Relaxed surfaces of Ba3MoN4 (Pbca)

Miller indices refer to the conventional cell with roughly a = 10.4 Å, b = 12.2 Å, c = 10.9 Å. A slab's termination, or an adsorbate's site, needn't be the most stable one. Unless it was free, the lattice is the bulk crystal's, which may come from another functional.

A (021) slab (48 Ba, 16 Mo and 64 N atoms), relaxed in r2SCAN:
128
Lattice="10.3995 0 0 0 24.9292 0 0 0 26.242" pbc="T T F"
Ba 8.053 0.118 8.029
Ba 7.546 12.583 8.029
Ba 7.494 6.346 8.224
N 6.635 8.918 8.197
Ba 8.105 18.811 8.224
N 8.964 21.383 8.197
N 7.097 2.535 8.298
N 8.502 15 8.298
N 9.532 4.379 8.944
N 6.067 16.843 8.944
Ba 4.186 8.768 9.125
Ba 1.014 21.233 9.125
Ba 1.316 2.609 9.53
Mo 8.334 3.104 9.54
Ba 4.981 3.475 9.529
Ba 3.883 15.073 9.53
Mo 7.265 15.568 9.54
Ba 0.219 15.939 9.529
Mo 7.432 9.304 9.793
Mo 8.167 21.769 9.793
N 9.333 1.536 9.887
N 4.729 6.13 9.915
Ba 0.499 9.686 9.909
N 8.344 10.96 9.859
N 6.266 14 9.887
N 0.471 18.595 9.915
Ba 4.701 22.151 9.909
N 7.255 23.425 9.859
N 8.594 7.86 10.092
N 7.005 20.325 10.092
N 3.024 11.16 10.172
N 2.176 23.624 10.172
N 3.816 1.385 10.774
N 2.169 7.584 10.8
N 1.384 13.85 10.774
N 3.031 20.048 10.8
Ba 10.261 5.942 10.911
Ba 5.338 18.406 10.911
N 7.3 3.767 10.987
N 8.299 16.231 10.987
N 2.316 4.508 11.138
Mo 3.298 6.122 11.127
N 6.073 9.23 11.086
N 2.884 16.973 11.138
Mo 1.902 18.587 11.127
N 9.526 21.695 11.086
Ba 5.535 11.866 11.328
Ba 10.065 24.33 11.328
Mo 2.092 12.219 11.379
Mo 3.108 24.683 11.379
Ba 6.456 0.649 11.502
Ba 9.143 13.113 11.502
Ba 6.618 6.539 11.894
Ba 8.981 19.003 11.894
N 0.7 11.149 12.063
N 4.499 23.614 12.063
N 1.985 0.198 12.8
N 4.028 6.475 12.792
Ba 3.208 9.125 12.799
N 3.215 12.662 12.8
N 1.171 18.94 12.792
Ba 1.992 21.59 12.799
Ba 3.223 2.779 13.059
Ba 1.976 15.244 13.059
Ba 8.423 9.685 13.183
Ba 7.176 22.15 13.183
Ba 8.407 3.339 13.443
N 9.228 5.99 13.45
N 7.185 12.267 13.442
Ba 7.192 15.804 13.443
N 6.371 18.454 13.45
N 8.414 24.732 13.442
N 5.9 1.316 14.179
N 9.699 13.78 14.179
Ba 1.418 5.926 14.348
Ba 3.781 18.39 14.348
Ba 1.256 11.816 14.74
Ba 3.944 24.28 14.74
Mo 7.292 0.246 14.863
Ba 0.335 0.599 14.914
Mo 8.307 12.71 14.863
Ba 4.865 13.063 14.914
Mo 8.497 6.342 15.115
N 7.516 7.956 15.104
Mo 7.102 18.807 15.115
N 8.083 20.421 15.104
N 0.873 3.234 15.156
N 4.326 15.699 15.156
Ba 5.062 6.523 15.331
N 2.1 8.698 15.255
Ba 0.138 18.987 15.331
N 3.099 21.162 15.255
N 7.368 4.881 15.442
N 8.231 17.345 15.442
N 9.015 11.079 15.468
N 6.584 23.544 15.468
N 8.224 1.305 16.07
N 3.395 4.604 16.15
N 7.375 13.769 16.07
N 1.805 17.069 16.15
Ba 5.699 2.778 16.333
N 9.928 6.335 16.327
Ba 9.901 15.243 16.333
N 5.671 18.799 16.327
N 3.144 1.504 16.383
Mo 2.232 3.16 16.449
N 4.133 10.929 16.355
N 2.056 13.969 16.383
Mo 2.968 15.625 16.449
N 1.066 23.393 16.355
Ba 10.181 8.99 16.713
Mo 3.135 9.361 16.702
Ba 6.516 9.856 16.712
Ba 5.418 21.454 16.713
Mo 2.065 21.826 16.702
Ba 9.083 22.32 16.712
Ba 9.386 3.696 17.117
Ba 6.213 16.161 17.117
N 4.332 8.086 17.298
N 0.867 20.551 17.298
N 1.898 9.929 17.944
N 3.302 22.394 17.944
N 1.436 3.546 18.045
Ba 2.294 6.118 18.018
N 3.764 16.011 18.045
Ba 2.905 18.583 18.018
Ba 2.853 12.347 18.213
Ba 2.347 24.811 18.213

A (021) slab with O added as an adsorbate (48 Ba, 16 Mo, 64 N and 1 O atoms), relaxed in r2SCAN with the first 82 atoms held:
129
Lattice="10.3995 0 0 0 24.9292 0 0 0 26.242" pbc="T T F"
Ba 8.053 0.118 6.779
Ba 7.546 12.583 6.779
N 6.635 8.918 6.947
N 8.964 21.383 6.947
N 7.097 2.535 7.048
Ba 7.494 6.346 6.974
N 8.502 15 7.048
Ba 8.105 18.811 6.974
N 9.532 4.379 7.694
N 6.067 16.843 7.694
Ba 4.186 8.768 7.875
Ba 1.014 21.233 7.875
Ba 1.316 2.609 8.28
Mo 8.334 3.104 8.29
Ba 4.981 3.475 8.279
Ba 3.883 15.073 8.28
Mo 7.265 15.568 8.29
Ba 0.219 15.939 8.279
Mo 7.432 9.304 8.543
Mo 8.167 21.769 8.543
N 9.333 1.536 8.637
N 8.344 10.96 8.609
N 6.266 14 8.637
N 7.255 23.425 8.609
N 4.729 6.13 8.665
Ba 0.499 9.686 8.659
N 0.471 18.595 8.665
Ba 4.701 22.151 8.659
N 8.594 7.86 8.842
N 7.005 20.325 8.842
N 3.024 11.16 8.922
N 2.176 23.624 8.922
N 3.816 1.385 9.524
N 1.384 13.85 9.524
N 2.169 7.584 9.55
N 3.031 20.048 9.55
N 7.3 3.767 9.737
Ba 10.261 5.942 9.661
N 8.299 16.231 9.737
Ba 5.338 18.406 9.661
N 6.073 9.23 9.836
N 9.526 21.695 9.836
N 2.316 4.508 9.888
Mo 3.298 6.122 9.877
N 2.884 16.973 9.888
Mo 1.902 18.587 9.877
Ba 5.535 11.866 10.078
Mo 2.092 12.219 10.129
Ba 10.065 24.33 10.078
Mo 3.108 24.683 10.129
Ba 6.456 0.649 10.252
Ba 9.143 13.113 10.252
Ba 6.618 6.539 10.644
Ba 8.981 19.003 10.644
N 0.7 11.149 10.813
N 4.499 23.614 10.813
N 4.028 6.475 11.542
Ba 3.208 9.125 11.549
N 1.171 18.94 11.542
Ba 1.992 21.59 11.549
N 1.985 0.198 11.55
N 3.215 12.662 11.55
Ba 3.223 2.779 11.809
Ba 1.976 15.244 11.809
Ba 8.423 9.685 11.933
Ba 7.176 22.15 11.933
Ba 8.407 3.339 12.193
N 9.228 5.99 12.2
N 7.185 12.267 12.192
Ba 7.192 15.804 12.193
N 6.371 18.454 12.2
N 8.414 24.732 12.192
N 5.9 1.316 12.929
N 9.699 13.78 12.929
Ba 1.418 5.926 13.098
Ba 3.781 18.39 13.098
Ba 1.256 11.816 13.49
Ba 3.944 24.28 13.49
Mo 7.292 0.246 13.613
Mo 8.307 12.71 13.613
Ba 0.335 0.599 13.664
Ba 4.865 13.063 13.664
Mo 8.445 6.347 13.818
N 7.455 7.917 13.808
N 0.833 3.25 13.88
N 4.331 15.709 13.902
Mo 7.102 18.81 13.865
N 8.083 20.424 13.853
N 2.147 8.651 14.022
N 3.087 21.167 14.011
N 7.315 4.922 14.146
Ba 4.991 6.547 14.127
Ba 0.14 19 14.085
N 9.006 11.071 14.217
N 8.232 17.349 14.192
N 6.586 23.543 14.22
N 8.206 1.316 14.82
N 7.377 13.771 14.818
N 3.341 4.608 14.884
N 1.808 17.078 14.897
N 3.13 1.507 15.066
Ba 5.668 2.776 15.064
N 9.98 6.3 15.068
N 4.149 10.943 15.088
N 2.055 13.978 15.116
Ba 9.902 15.248 15.078
N 5.671 18.802 15.077
N 1.049 23.398 15.11
Mo 2.2 3.151 15.165
Mo 2.969 15.632 15.19
Ba 10.195 8.988 15.55
Mo 3.148 9.382 15.462
Ba 6.498 9.865 15.495
Ba 5.41 21.458 15.462
Mo 2.058 21.838 15.459
Ba 9.074 22.321 15.473
Ba 9.377 3.741 15.926
Ba 6.214 16.164 15.867
N 4.38 8.166 16.087
N 0.87 20.558 16.064
O 9.934 6.485 16.503
N 1.901 9.995 16.679
N 3.3 22.423 16.688
N 1.407 3.445 16.782
Ba 2.129 6.077 16.843
N 3.762 16.004 16.791
Ba 2.902 18.585 16.768
Ba 2.329 24.851 16.944
Ba 2.869 12.38 16.961

A (021) slab with O added as an adsorbate (48 Ba, 16 Mo, 64 N and 1 O atoms), relaxed in r2SCAN with the first 82 atoms held:
129
Lattice="10.3995 0 0 0 24.9292 0 0 0 26.242" pbc="T T F"
Ba 8.053 0.118 6.779
Ba 7.546 12.583 6.779
N 6.635 8.918 6.947
N 8.964 21.383 6.947
N 7.097 2.535 7.048
Ba 7.494 6.346 6.974
N 8.502 15 7.048
Ba 8.105 18.811 6.974
N 9.532 4.379 7.694
N 6.067 16.843 7.694
Ba 4.186 8.768 7.875
Ba 1.014 21.233 7.875
Ba 1.316 2.609 8.28
Mo 8.334 3.104 8.29
Ba 4.981 3.475 8.279
Ba 3.883 15.073 8.28
Mo 7.265 15.568 8.29
Ba 0.219 15.939 8.279
Mo 7.432 9.304 8.543
Mo 8.167 21.769 8.543
N 9.333 1.536 8.637
N 8.344 10.96 8.609
N 6.266 14 8.637
N 7.255 23.425 8.609
N 4.729 6.13 8.665
Ba 0.499 9.686 8.659
N 0.471 18.595 8.665
Ba 4.701 22.151 8.659
N 8.594 7.86 8.842
N 7.005 20.325 8.842
N 3.024 11.16 8.922
N 2.176 23.624 8.922
N 3.816 1.385 9.524
N 1.384 13.85 9.524
N 2.169 7.584 9.55
N 3.031 20.048 9.55
N 7.3 3.767 9.737
Ba 10.261 5.942 9.661
N 8.299 16.231 9.737
Ba 5.338 18.406 9.661
N 6.073 9.23 9.836
N 9.526 21.695 9.836
N 2.316 4.508 9.888
Mo 3.298 6.122 9.877
N 2.884 16.973 9.888
Mo 1.902 18.587 9.877
Ba 5.535 11.866 10.078
Mo 2.092 12.219 10.129
Ba 10.065 24.33 10.078
Mo 3.108 24.683 10.129
Ba 6.456 0.649 10.252
Ba 9.143 13.113 10.252
Ba 6.618 6.539 10.644
Ba 8.981 19.003 10.644
N 0.7 11.149 10.813
N 4.499 23.614 10.813
N 4.028 6.475 11.542
Ba 3.208 9.125 11.549
N 1.171 18.94 11.542
Ba 1.992 21.59 11.549
N 1.985 0.198 11.55
N 3.215 12.662 11.55
Ba 3.223 2.779 11.809
Ba 1.976 15.244 11.809
Ba 8.423 9.685 11.933
Ba 7.176 22.15 11.933
Ba 8.407 3.339 12.193
N 9.228 5.99 12.2
N 7.185 12.267 12.192
Ba 7.192 15.804 12.193
N 6.371 18.454 12.2
N 8.414 24.732 12.192
N 5.9 1.316 12.929
N 9.699 13.78 12.929
Ba 1.418 5.926 13.098
Ba 3.781 18.39 13.098
Ba 1.256 11.816 13.49
Ba 3.944 24.28 13.49
Mo 7.292 0.246 13.613
Mo 8.307 12.71 13.613
Ba 0.335 0.599 13.664
Ba 4.865 13.063 13.664
N 0.825 3.264 13.891
Mo 8.496 6.341 13.866
N 7.517 7.958 13.855
N 4.332 15.693 13.897
Mo 7.098 18.798 13.872
N 8.055 20.423 13.888
N 2.098 8.71 14.005
Ba 5.058 6.525 14.083
Ba 0.144 19.016 14.102
N 3 21.07 14.087
N 7.363 4.882 14.193
N 9.015 11.08 14.219
N 8.249 17.351 14.188
N 6.617 23.523 14.185
N 8.225 1.284 14.838
N 7.377 13.769 14.821
N 3.361 4.631 14.891
N 1.829 17.085 14.889
N 3.096 1.537 15.055
Ba 5.667 2.769 15.074
N 9.923 6.336 15.083
N 4.135 10.931 15.116
N 2.06 13.981 15.139
Ba 9.914 15.246 15.077
N 5.663 18.765 15.085
N 1.001 23.373 15.086
Mo 2.195 3.182 15.169
Mo 2.98 15.633 15.193
Ba 10.177 8.99 15.461
Mo 3.131 9.365 15.456
Ba 6.515 9.852 15.466
Ba 5.452 21.449 15.491
Mo 2 21.835 15.498
Ba 9.021 22.413 15.457
Ba 9.357 3.69 15.874
Ba 6.238 16.134 15.864
N 4.32 8.083 16.054
N 0.8 20.636 16.091
O 3.902 23.323 16.135
N 1.892 9.937 16.695
Ba 3.051 18.595 16.708
N 1.418 3.501 16.791
Ba 2.279 6.117 16.769
N 3.791 16.034 16.782
Ba 2.283 0.022 16.978
Ba 2.852 12.345 16.969
N 3.217 22.267 16.968

A (021) slab with O added as an adsorbate (48 Ba, 16 Mo, 64 N and 1 O atoms), relaxed in r2SCAN with the first 82 atoms held:
129
Lattice="10.3995 0 0 0 24.9292 0 0 0 26.242" pbc="T T F"
Ba 8.053 0.118 6.779
Ba 7.546 12.583 6.779
N 6.635 8.918 6.947
N 8.964 21.383 6.947
N 7.097 2.535 7.048
Ba 7.494 6.346 6.974
N 8.502 15 7.048
Ba 8.105 18.811 6.974
N 9.532 4.379 7.694
N 6.067 16.843 7.694
Ba 4.186 8.768 7.875
Ba 1.014 21.233 7.875
Ba 1.316 2.609 8.28
Mo 8.334 3.104 8.29
Ba 4.981 3.475 8.279
Ba 3.883 15.073 8.28
Mo 7.265 15.568 8.29
Ba 0.219 15.939 8.279
Mo 7.432 9.304 8.543
Mo 8.167 21.769 8.543
N 9.333 1.536 8.637
N 8.344 10.96 8.609
N 6.266 14 8.637
N 7.255 23.425 8.609
N 4.729 6.13 8.665
Ba 0.499 9.686 8.659
N 0.471 18.595 8.665
Ba 4.701 22.151 8.659
N 8.594 7.86 8.842
N 7.005 20.325 8.842
N 3.024 11.16 8.922
N 2.176 23.624 8.922
N 3.816 1.385 9.524
N 1.384 13.85 9.524
N 2.169 7.584 9.55
N 3.031 20.048 9.55
N 7.3 3.767 9.737
Ba 10.261 5.942 9.661
N 8.299 16.231 9.737
Ba 5.338 18.406 9.661
N 6.073 9.23 9.836
N 9.526 21.695 9.836
N 2.316 4.508 9.888
Mo 3.298 6.122 9.877
N 2.884 16.973 9.888
Mo 1.902 18.587 9.877
Ba 5.535 11.866 10.078
Mo 2.092 12.219 10.129
Ba 10.065 24.33 10.078
Mo 3.108 24.683 10.129
Ba 6.456 0.649 10.252
Ba 9.143 13.113 10.252
Ba 6.618 6.539 10.644
Ba 8.981 19.003 10.644
N 0.7 11.149 10.813
N 4.499 23.614 10.813
N 4.028 6.475 11.542
Ba 3.208 9.125 11.549
N 1.171 18.94 11.542
Ba 1.992 21.59 11.549
N 1.985 0.198 11.55
N 3.215 12.662 11.55
Ba 3.223 2.779 11.809
Ba 1.976 15.244 11.809
Ba 8.423 9.685 11.933
Ba 7.176 22.15 11.933
Ba 8.407 3.339 12.193
N 9.228 5.99 12.2
N 7.185 12.267 12.192
Ba 7.192 15.804 12.193
N 6.371 18.454 12.2
N 8.414 24.732 12.192
N 5.9 1.316 12.929
N 9.699 13.78 12.929
Ba 1.418 5.926 13.098
Ba 3.781 18.39 13.098
Ba 1.256 11.816 13.49
Ba 3.944 24.28 13.49
Mo 7.292 0.246 13.613
Mo 8.307 12.71 13.613
Ba 0.335 0.599 13.664
Ba 4.865 13.063 13.664
N 0.867 3.249 13.889
Mo 8.499 6.345 13.863
N 7.537 7.971 13.866
N 4.335 15.701 13.895
Mo 7.099 18.806 13.868
N 8.079 20.42 13.859
N 3.091 21.163 14.01
Ba 5.07 6.519 14.088
N 2.16 8.751 14.061
Ba 0.138 19.001 14.084
N 7.36 4.887 14.188
N 9.018 11.086 14.213
N 8.23 17.345 14.193
N 6.588 23.541 14.22
N 8.225 1.302 14.819
N 7.369 13.764 14.824
N 3.395 4.602 14.897
N 1.817 17.088 14.903
N 3.135 1.503 15.107
Ba 5.689 2.78 15.078
N 9.934 6.332 15.062
N 4.056 10.956 15.142
N 2.043 13.987 15.09
Ba 9.897 15.249 15.075
N 5.667 18.793 15.08
N 1.048 23.388 15.109
Mo 2.226 3.163 15.186
Mo 2.967 15.629 15.18
Ba 6.489 9.913 15.431
Ba 10.134 8.964 15.522
Mo 3.136 9.363 15.525
Ba 5.412 21.455 15.46
Mo 2.061 21.83 15.46
Ba 9.07 22.33 15.465
Ba 9.383 3.69 15.862
Ba 6.213 16.152 15.867
N 4.473 8.209 15.994
N 0.886 20.538 16.07
N 3.304 22.415 16.687
N 1.42 3.502 16.785
Ba 2.268 6.135 16.822
N 3.757 15.942 16.793
Ba 2.895 18.584 16.771
N 1.892 10.121 16.906
Ba 2.873 12.476 16.978
Ba 2.33 24.84 16.953
O 1.753 8.659 17.094

A (021) slab with O added as an adsorbate (48 Ba, 16 Mo, 64 N and 1 O atoms), relaxed in r2SCAN with the first 82 atoms held:
129
Lattice="10.3995 0 0 0 24.9292 0 0 0 26.242" pbc="T T F"
Ba 8.053 0.118 6.779
Ba 7.546 12.583 6.779
N 6.635 8.918 6.947
N 8.964 21.383 6.947
N 7.097 2.535 7.048
Ba 7.494 6.346 6.974
N 8.502 15 7.048
Ba 8.105 18.811 6.974
N 9.532 4.379 7.694
N 6.067 16.843 7.694
Ba 4.186 8.768 7.875
Ba 1.014 21.233 7.875
Ba 1.316 2.609 8.28
Mo 8.334 3.104 8.29
Ba 4.981 3.475 8.279
Ba 3.883 15.073 8.28
Mo 7.265 15.568 8.29
Ba 0.219 15.939 8.279
Mo 7.432 9.304 8.543
Mo 8.167 21.769 8.543
N 9.333 1.536 8.637
N 8.344 10.96 8.609
N 6.266 14 8.637
N 7.255 23.425 8.609
N 4.729 6.13 8.665
Ba 0.499 9.686 8.659
N 0.471 18.595 8.665
Ba 4.701 22.151 8.659
N 8.594 7.86 8.842
N 7.005 20.325 8.842
N 3.024 11.16 8.922
N 2.176 23.624 8.922
N 3.816 1.385 9.524
N 1.384 13.85 9.524
N 2.169 7.584 9.55
N 3.031 20.048 9.55
N 7.3 3.767 9.737
Ba 10.261 5.942 9.661
N 8.299 16.231 9.737
Ba 5.338 18.406 9.661
N 6.073 9.23 9.836
N 9.526 21.695 9.836
N 2.316 4.508 9.888
Mo 3.298 6.122 9.877
N 2.884 16.973 9.888
Mo 1.902 18.587 9.877
Ba 5.535 11.866 10.078
Mo 2.092 12.219 10.129
Ba 10.065 24.33 10.078
Mo 3.108 24.683 10.129
Ba 6.456 0.649 10.252
Ba 9.143 13.113 10.252
Ba 6.618 6.539 10.644
Ba 8.981 19.003 10.644
N 0.7 11.149 10.813
N 4.499 23.614 10.813
N 4.028 6.475 11.542
Ba 3.208 9.125 11.549
N 1.171 18.94 11.542
Ba 1.992 21.59 11.549
N 1.985 0.198 11.55
N 3.215 12.662 11.55
Ba 3.223 2.779 11.809
Ba 1.976 15.244 11.809
Ba 8.423 9.685 11.933
Ba 7.176 22.15 11.933
Ba 8.407 3.339 12.193
N 9.228 5.99 12.2
N 7.185 12.267 12.192
Ba 7.192 15.804 12.193
N 6.371 18.454 12.2
N 8.414 24.732 12.192
N 5.9 1.316 12.929
N 9.699 13.78 12.929
Ba 1.418 5.926 13.098
Ba 3.781 18.39 13.098
Ba 1.256 11.816 13.49
Ba 3.944 24.28 13.49
Mo 7.292 0.246 13.613
Mo 8.307 12.71 13.613
Ba 0.335 0.599 13.664
Ba 4.865 13.063 13.664
N 0.95 3.242 13.908
Mo 8.504 6.34 13.87
N 7.514 7.95 13.861
N 4.328 15.698 13.91
Mo 7.101 18.805 13.865
N 8.083 20.418 13.85
N 2.113 8.687 14.006
N 3.108 21.151 13.997
Ba 5.071 6.523 14.095
Ba 0.135 18.985 14.074
N 7.378 4.879 14.204
N 9.015 11.076 14.216
N 8.229 17.341 14.191
N 6.586 23.545 14.226
N 8.225 1.322 14.799
N 7.376 13.763 14.822
N 3.38 4.574 14.929
N 1.801 17.064 14.895
N 3.238 1.562 15.079
Ba 5.706 2.775 15.077
N 9.942 6.339 15.071
N 4.14 10.935 15.104
N 2.057 13.964 15.133
Ba 9.9 15.246 15.082
N 5.672 18.794 15.077
N 1.072 23.394 15.065
Mo 2.234 3.137 15.216
Mo 2.966 15.624 15.199
Mo 3.144 9.369 15.45
Mo 2.067 21.824 15.437
Ba 10.185 8.995 15.457
Ba 6.524 9.87 15.464
Ba 5.417 21.451 15.467
Ba 9.088 22.319 15.456
Ba 9.369 3.695 15.939
Ba 6.21 16.164 15.87
N 0.86 20.552 16.03
N 4.343 8.1 16.051
Ba 2.271 6.17 16.74
N 1.901 9.93 16.689
N 3.295 22.368 16.686
N 3.758 16.008 16.796
Ba 2.892 18.591 16.763
O 1.034 2.321 16.855
Ba 2.289 24.871 16.927
N 1.45 3.754 16.95
Ba 2.856 12.358 16.966

A (021) slab with O added as an adsorbate (48 Ba, 16 Mo, 64 N and 1 O atoms, net moment 2 μB), relaxed in r2SCAN with the first 82 atoms held:
129
Lattice="10.3995 0 0 0 24.9292 0 0 0 26.242" pbc="T T F"
Ba 8.053 0.118 6.779
Ba 7.546 12.583 6.779
N 6.635 8.918 6.947
N 8.964 21.383 6.947
N 7.097 2.535 7.048
Ba 7.494 6.346 6.974
N 8.502 15 7.048
Ba 8.105 18.811 6.974
N 9.532 4.379 7.694
N 6.067 16.843 7.694
Ba 4.186 8.768 7.875
Ba 1.014 21.233 7.875
Ba 1.316 2.609 8.28
Mo 8.334 3.104 8.29
Ba 4.981 3.475 8.279
Ba 3.883 15.073 8.28
Mo 7.265 15.568 8.29
Ba 0.219 15.939 8.279
Mo 7.432 9.304 8.543
Mo 8.167 21.769 8.543
N 9.333 1.536 8.637
N 8.344 10.96 8.609
N 6.266 14 8.637
N 7.255 23.425 8.609
N 4.729 6.13 8.665
Ba 0.499 9.686 8.659
N 0.471 18.595 8.665
Ba 4.701 22.151 8.659
N 8.594 7.86 8.842
N 7.005 20.325 8.842
N 3.024 11.16 8.922
N 2.176 23.624 8.922
N 3.816 1.385 9.524
N 1.384 13.85 9.524
N 2.169 7.584 9.55
N 3.031 20.048 9.55
N 7.3 3.767 9.737
Ba 10.261 5.942 9.661
N 8.299 16.231 9.737
Ba 5.338 18.406 9.661
N 6.073 9.23 9.836
N 9.526 21.695 9.836
N 2.316 4.508 9.888
Mo 3.298 6.122 9.877
N 2.884 16.973 9.888
Mo 1.902 18.587 9.877
Ba 5.535 11.866 10.078
Mo 2.092 12.219 10.129
Ba 10.065 24.33 10.078
Mo 3.108 24.683 10.129
Ba 6.456 0.649 10.252
Ba 9.143 13.113 10.252
Ba 6.618 6.539 10.644
Ba 8.981 19.003 10.644
N 0.7 11.149 10.813
N 4.499 23.614 10.813
N 4.028 6.475 11.542
Ba 3.208 9.125 11.549
N 1.171 18.94 11.542
Ba 1.992 21.59 11.549
N 1.985 0.198 11.55
N 3.215 12.662 11.55
Ba 3.223 2.779 11.809
Ba 1.976 15.244 11.809
Ba 8.423 9.685 11.933
Ba 7.176 22.15 11.933
Ba 8.407 3.339 12.193
N 9.228 5.99 12.2
N 7.185 12.267 12.192
Ba 7.192 15.804 12.193
N 6.371 18.454 12.2
N 8.414 24.732 12.192
N 5.9 1.316 12.929
N 9.699 13.78 12.929
Ba 1.418 5.926 13.098
Ba 3.781 18.39 13.098
Ba 1.256 11.816 13.49
Ba 3.944 24.28 13.49
Mo 7.292 0.246 13.613
Mo 8.307 12.71 13.613
Ba 0.335 0.599 13.664
Ba 4.865 13.063 13.664
N 0.738 3.344 13.751
Mo 8.426 6.381 13.822
N 7.43 8.006 13.785
N 4.342 15.699 13.897
Mo 7.097 18.797 13.876
N 8.043 20.419 13.891
Ba 4.993 6.528 14.127
N 2.203 8.865 14.091
Ba 0.136 19.063 14.112
N 0.904 22.782 14.118
N 7.301 4.925 14.172
N 9.025 11.082 14.24
N 8.274 17.364 14.183
N 3.211 20.844 14.166
N 6.602 23.509 14.219
N 8.274 1.274 14.798
N 2.997 1.522 14.764
N 3.374 4.541 14.834
N 7.375 13.767 14.819
N 1.821 17.096 14.888
Mo 2.138 3.147 14.98
N 9.807 6.394 15.042
N 2.064 13.979 15.098
Ba 9.907 15.26 15.066
N 5.69 18.77 15.117
Ba 5.671 2.79 15.192
N 4.206 11.015 15.206
Mo 2.974 15.631 15.174
Mo 2.055 21.856 15.233
Ba 9.056 22.427 15.276
Ba 6.65 9.941 15.415
Ba 10.275 8.901 15.54
Ba 5.453 21.484 15.48
Mo 3.207 9.472 15.555
Ba 9.36 3.764 15.87
Ba 6.228 16.129 15.864
N 4.458 8.174 16.151
N 1.021 20.688 16.232
N 3.197 22.983 16.241
Ba 3.047 18.628 16.624
N 1.477 3.17 16.702
N 1.993 10.06 16.78
N 3.782 15.93 16.779
Ba 2.957 12.537 16.996
Ba 3.008 0.947 17.305
O 4.549 2.818 17.527
Ba 3.363 4.858 17.488

A (021) slab with S added as an adsorbate (48 Ba, 16 Mo, 64 N and 1 S atoms), relaxed in r2SCAN with the first 82 atoms held:
129
Lattice="10.3995 0 0 0 24.9292 0 0 0 26.242" pbc="T T F"
Ba 8.053 0.118 6.779
Ba 7.546 12.583 6.779
N 6.635 8.918 6.947
N 8.964 21.383 6.947
N 7.097 2.535 7.048
Ba 7.494 6.346 6.974
N 8.502 15 7.048
Ba 8.105 18.811 6.974
N 9.532 4.379 7.694
N 6.067 16.843 7.694
Ba 4.186 8.768 7.875
Ba 1.014 21.233 7.875
Ba 1.316 2.609 8.28
Mo 8.334 3.104 8.29
Ba 4.981 3.475 8.279
Ba 3.883 15.073 8.28
Mo 7.265 15.568 8.29
Ba 0.219 15.939 8.279
Mo 7.432 9.304 8.543
Mo 8.167 21.769 8.543
N 9.333 1.536 8.637
N 8.344 10.96 8.609
N 6.266 14 8.637
N 7.255 23.425 8.609
N 4.729 6.13 8.665
Ba 0.499 9.686 8.659
N 0.471 18.595 8.665
Ba 4.701 22.151 8.659
N 8.594 7.86 8.842
N 7.005 20.325 8.842
N 3.024 11.16 8.922
N 2.176 23.624 8.922
N 3.816 1.385 9.524
N 1.384 13.85 9.524
N 2.169 7.584 9.55
N 3.031 20.048 9.55
N 7.3 3.767 9.737
Ba 10.261 5.942 9.661
N 8.299 16.231 9.737
Ba 5.338 18.406 9.661
N 6.073 9.23 9.836
N 9.526 21.695 9.836
N 2.316 4.508 9.888
Mo 3.298 6.122 9.877
N 2.884 16.973 9.888
Mo 1.902 18.587 9.877
Ba 5.535 11.866 10.078
Mo 2.092 12.219 10.129
Ba 10.065 24.33 10.078
Mo 3.108 24.683 10.129
Ba 6.456 0.649 10.252
Ba 9.143 13.113 10.252
Ba 6.618 6.539 10.644
Ba 8.981 19.003 10.644
N 0.7 11.149 10.813
N 4.499 23.614 10.813
N 4.028 6.475 11.542
Ba 3.208 9.125 11.549
N 1.171 18.94 11.542
Ba 1.992 21.59 11.549
N 1.985 0.198 11.55
N 3.215 12.662 11.55
Ba 3.223 2.779 11.809
Ba 1.976 15.244 11.809
Ba 8.423 9.685 11.933
Ba 7.176 22.15 11.933
Ba 8.407 3.339 12.193
N 9.228 5.99 12.2
N 7.185 12.267 12.192
Ba 7.192 15.804 12.193
N 6.371 18.454 12.2
N 8.414 24.732 12.192
N 5.9 1.316 12.929
N 9.699 13.78 12.929
Ba 1.418 5.926 13.098
Ba 3.781 18.39 13.098
Ba 1.256 11.816 13.49
Ba 3.944 24.28 13.49
Mo 7.292 0.246 13.613
Mo 8.307 12.71 13.613
Ba 0.335 0.599 13.664
Ba 4.865 13.063 13.664
N 8.084 20.413 13.848
N 0.866 3.225 13.909
Mo 8.501 6.341 13.87
N 7.545 7.968 13.868
N 4.343 15.714 13.907
Mo 7.1 18.802 13.869
N 1.95 8.625 13.956
N 3.078 21.165 14.007
Ba 5.068 6.497 14.072
N 9.028 11.133 14.143
Ba 0.126 19.001 14.061
N 7.364 4.881 14.192
N 8.218 17.326 14.207
N 6.584 23.542 14.217
N 8.221 1.302 14.822
N 4.061 10.799 14.82
N 1.754 17.042 14.834
N 3.395 4.589 14.895
N 7.357 13.742 14.95
N 3.139 1.49 15.128
Ba 5.696 2.772 15.086
N 9.918 6.33 15.095
N 2.081 13.978 15.137
N 5.668 18.825 15.071
N 1.047 23.399 15.114
Mo 2.229 3.148 15.196
Ba 9.959 15.256 15.16
Mo 2.968 15.652 15.182
Mo 3.033 9.319 15.343
Ba 10.099 8.988 15.492
Ba 6.367 9.826 15.521
Ba 5.401 21.457 15.462
Mo 2.044 21.833 15.454
Ba 9.065 22.324 15.466
Ba 9.383 3.689 15.87
N 4.235 8.062 16.003
Ba 6.182 16.221 15.969
N 0.84 20.558 16.043
S 6.62 13.107 16.412
N 1.865 10.009 16.584
N 3.282 22.392 16.697
N 1.435 3.521 16.794
Ba 2.28 6.105 16.761
N 3.701 16.135 16.777
Ba 2.837 18.611 16.768
Ba 3.102 12.349 16.867
Ba 2.331 24.821 16.97
